Relaxed crystal structures

MgNi2Ga2 (P-3m1), relaxed in HSE06:
{"group": "P-3m1", "cell": {"a": 4.17, "c": 4.798}, "sites": [["Mg", "1a", 0, 0, 0], ["Ni", "2d", "1/3", "2/3", 0.1512], ["Ga", "2d", "1/3", "2/3", 0.6491]]}

MgPt2Ga2 (P-3m1), relaxed in HSE06:
{"group": "P-3m1", "cell": {"a": 4.382, "c": 5.099}, "sites": [["Mg", "1a", 0, 0, 0], ["Pt", "2d", "1/3", "2/3", 0.1688], ["Ga", "2d", "1/3", "2/3", 0.6552]]}

MgRh2Ge2 (P-3m1), relaxed in HSE06:
{"group": "P-3m1", "cell": {"a": 4.302, "c": 4.972}, "sites": [["Mg", "1a", 0, 0, 0], ["Rh", "2d", "1/3", "2/3", 0.1773], ["Ge", "2d", "1/3", "2/3", 0.6653]]}

MgPt2Al2 (P-3m1), relaxed in HSE06:
{"group": "P-3m1", "cell": {"a": 4.311, "c": 5.165}, "sites": [["Mg", "1a", 0, 0, 0], ["Pt", "2d", "1/3", "2/3", 0.1731], ["Al", "2d", "1/3", "2/3", 0.6522]]}

MgPd2Zn2 (P-3m1), relaxed in HSE06:
{"group": "P-3m1", "cell": {"a": 4.371, "c": 5.139}, "sites": [["Mg", "1a", 0, 0, 0], ["Pd", "2d", "1/3", "2/3", 0.1592], ["Zn", "2d", "1/3", "2/3", 0.6518]]}

MgNi2Ge2 (P-3m1), relaxed in HSE06:
{"group": "P-3m1", "cell": {"a": 4.25, "c": 4.627}, "sites": [["Mg", "1a", 0, 0, 0], ["Ni", "2d", "1/3", "2/3", 0.1588], ["Ge", "2d", "1/3", "2/3", 0.6571]]}

MgNi2Si2 (P-3m1), relaxed in HSE06:
{"group": "P-3m1", "cell": {"a": 4.107, "c": 4.509}, "sites": [["Mg", "1a", 0, 0, 0], ["Ni", "2d", "1/3", "2/3", 0.1611], ["Si", "2d", "1/3", "2/3", 0.6522]]}

MgRh2Sn2 (P-3m1), relaxed in HSE06:
{"group": "P-3m1", "cell": {"a": 4.454, "c": 5.353}, "sites": [["Mg", "1a", 0, 0, 0], ["Rh", "2d", "1/3", "2/3", 0.1671], ["Sn", "2d", "1/3", "2/3", 0.6638]]}

SrMg2N2 (P-3m1), relaxed in SCAN:
{"group": "P-3m1", "cell": {"a": 3.6, "c": 6.324}, "sites": [["Sr", "1a", 0, 0, 0], ["Mg", "2d", "1/3", "2/3", 0.6308], ["N", "2d", "1/3", "2/3", 0.2808]]}

SrMg2N2 (Pnma), relaxed in HSE06:
{"group": "Pnma", "cell": {"a": 8.662, "b": 3.525, "c": 9.137}, "sites": [["Sr", "4c", 0.2624, 0.25, 0.3326], ["Mg", "4c", 0.0458, 0.25, 0.6106], ["Mg", "4c", 0.1, 0.25, 0.0637], ["N", "4c", 0.5011, 0.25, 0.656], ["N", "4c", 0.3417, 0.25, 0.0322]]}

SrMg2N2 (P63/mmc), relaxed in HSE06:
{"group": "P6_3/mmc", "cell": {"a": 3.575, "c": 12.837}, "sites": [["Sr", "2b", 0, 0, 0.25], ["Mg", "4f", "1/3", "2/3", 0.935], ["N", "4f", "1/3", "2/3", 0.1091]]}
